Relaxed structures: AlPS2Se2

In AlPS2Se2, one P atom in 4 (next to 4 Se) was replaced by Si or Ge. All runs used one cell of 24 atoms, in which the atoms and the lattice relaxed.

Si substituting for P (next to 4 Se) in AlPS2Se2 (P222), 1 in 4, relaxed in r2SCAN+D3(BJ):
{"group": "F222", "cell": {"a": 11.256, "b": 11.871, "c": 19.406}, "sites": [["Al", "4a", 0, 0, 0], ["Al", "4b", 0, 0, 0.5], ["Al", "8i", 0.25, 0.0034, 0.25], ["P", "4d", 0.25, 0.25, 0.75], ["P", "8e", 0.2498, 0, 0], ["S", "16k", 0.1373, 0.0969, 0.4408], ["S", "16k", 0.1377, 0.1028, 0.9448], ["Se", "16k", 0.1317, 0.1327, 0.1879], ["Se", "16k", 0.137, 0.1359, 0.6883], ["Si", "4c", 0.25, 0.25, 0.25]]}

Si substituting for P (next to 4 Se) in AlPS2Se2 (P222), 1 in 4, relaxed in rVV10:
{"group": "F222", "cell": {"a": 11.408, "b": 12.067, "c": 18.952}, "sites": [["Al", "4a", 0, 0, 0], ["Al", "4b", 0, 0, 0.5], ["Al", "8i", 0.25, 0.0037, 0.25], ["P", "4d", 0.25, 0.25, 0.75], ["P", "8e", 0.2497, 0, 0], ["S", "16k", 0.1366, 0.097, 0.439], ["S", "16k", 0.137, 0.1039, 0.9439], ["Se", "16k", 0.1296, 0.1326, 0.1865], ["Se", "16k", 0.1352, 0.1351, 0.6865], ["Si", "4c", 0.25, 0.25, 0.25]]}

Ge substituting for P (next to 4 Se) in AlPS2Se2 (P222), 1 in 4, relaxed in r2SCAN+D3(BJ):
{"group": "F222", "cell": {"a": 11.265, "b": 12.015, "c": 19.293}, "sites": [["Al", "4a", 0, 0, 0], ["Al", "4b", 0, 0, 0.5], ["Al", "8i", 0.25, 0.0009, 0.25], ["Ge", "4c", 0.25, 0.25, 0.25], ["P", "4d", 0.25, 0.25, 0.75], ["P", "8e", 0.2498, 0, 0], ["S", "16k", 0.1373, 0.0953, 0.4402], ["S", "16k", 0.1377, 0.1025, 0.9452], ["Se", "16k", 0.1285, 0.1262, 0.1872], ["Se", "16k", 0.1373, 0.1374, 0.6879]]}

Ge substituting for P (next to 4 Se) in AlPS2Se2 (P222), 1 in 4, relaxed in rVV10:
{"group": "F222", "cell": {"a": 11.419, "b": 12.224, "c": 18.844}, "sites": [["Al", "4a", 0, 0, 0], ["Al", "4b", 0, 0, 0.5], ["Al", "8i", 0.25, 0.0009, 0.25], ["Ge", "4c", 0.25, 0.25, 0.25], ["P", "4d", 0.25, 0.25, 0.75], ["P", "8e", 0.2497, 0, 0], ["S", "16k", 0.1366, 0.0951, 0.4383], ["S", "16k", 0.137, 0.1034, 0.9444], ["Se", "16k", 0.1258, 0.1252, 0.1858], ["Se", "16k", 0.1355, 0.1368, 0.6861]]}
